Relaxed structures from a DFT study of a free-standing (0001) film of 3 cation layers cut from wurtzite (P63mc) GaN; 2×2 cell, with 3 × (F⁻ added on the positive face and H⁺ added on the negative face) per 35 Å² cell

They can include metastable forms, forms that only their symmetry keeps from distorting, and reference structures, such as a clean host or a free molecule. Many lattices were held, and may come from another functional. Learned potentials proposed many of the starting structures, and made any amorphous part.

A film (3 F, 12 Ga, 3 H and 12 N atoms), relaxed in r2SCAN+rVV10:
30
Lattice="6.3693 0 0 3.1847 5.516 0 0 0 22.2" pbc="T T F"
H 6.346 1.86 7.023
H 4.797 4.592 7.029
H 7.973 4.618 7.023
N 3.194 1.828 7.978
N 6.368 1.845 8.043
N 4.782 4.6 8.049
N 7.985 4.607 8.043
Ga 1.655 0.968 8.621
Ga 4.718 0.961 8.648
Ga 3.193 3.589 8.623
Ga 6.391 3.689 8.662
N 1.555 0.936 10.576
N 4.788 0.923 10.613
N 3.197 3.654 10.578
N 6.403 3.709 10.58
Ga 3.165 1.807 11.249
Ga 4.775 4.609 11.174
Ga 6.354 1.877 11.266
Ga 8.021 4.607 11.266
N 4.787 4.602 13.089
N 3.116 1.74 13.214
N 6.326 1.967 13.222
N 8.1 4.59 13.224
Ga 1.458 0.867 13.778
Ga 3.318 3.586 13.775
Ga 6.399 3.841 13.781
Ga 4.784 0.929 13.989
F 0.195 0.311 15.177
F 4.433 2.762 15.175
F 6.546 5.219 15.177

A film (3 F, 12 Ga, 3 H and 12 N atoms), relaxed in r2SCAN+rVV10:
30
Lattice="6.3693 0 0 3.1847 5.516 0 0 0 22.2" pbc="T T F"
H 6.306 1.865 7.024
H 4.726 4.541 7.024
H 7.834 4.572 7.024
N 3.104 1.82 7.998
N 6.299 1.825 8.043
N 4.695 4.567 8.043
N 7.872 4.585 8.043
Ga 1.577 0.924 8.622
Ga 4.645 0.946 8.622
Ga 3.09 3.591 8.622
Ga 6.288 3.659 8.697
N 1.512 0.859 10.577
N 4.733 0.923 10.577
N 3.066 3.681 10.576
N 6.288 3.66 10.62
Ga 3.104 1.821 11.152
Ga 6.335 1.809 11.269
Ga 4.661 4.546 11.268
Ga 7.868 4.625 11.269
N 3.104 1.821 13.076
N 6.418 1.809 13.225
N 4.619 4.475 13.223
N 7.827 4.698 13.225
Ga 1.638 0.809 13.774
Ga 4.714 1.059 13.774
Ga 2.959 3.597 13.776
Ga 6.286 3.662 13.996
F 4.862 2.44 15.173
F 8.068 3.037 15.176
F 5.941 5.503 15.174
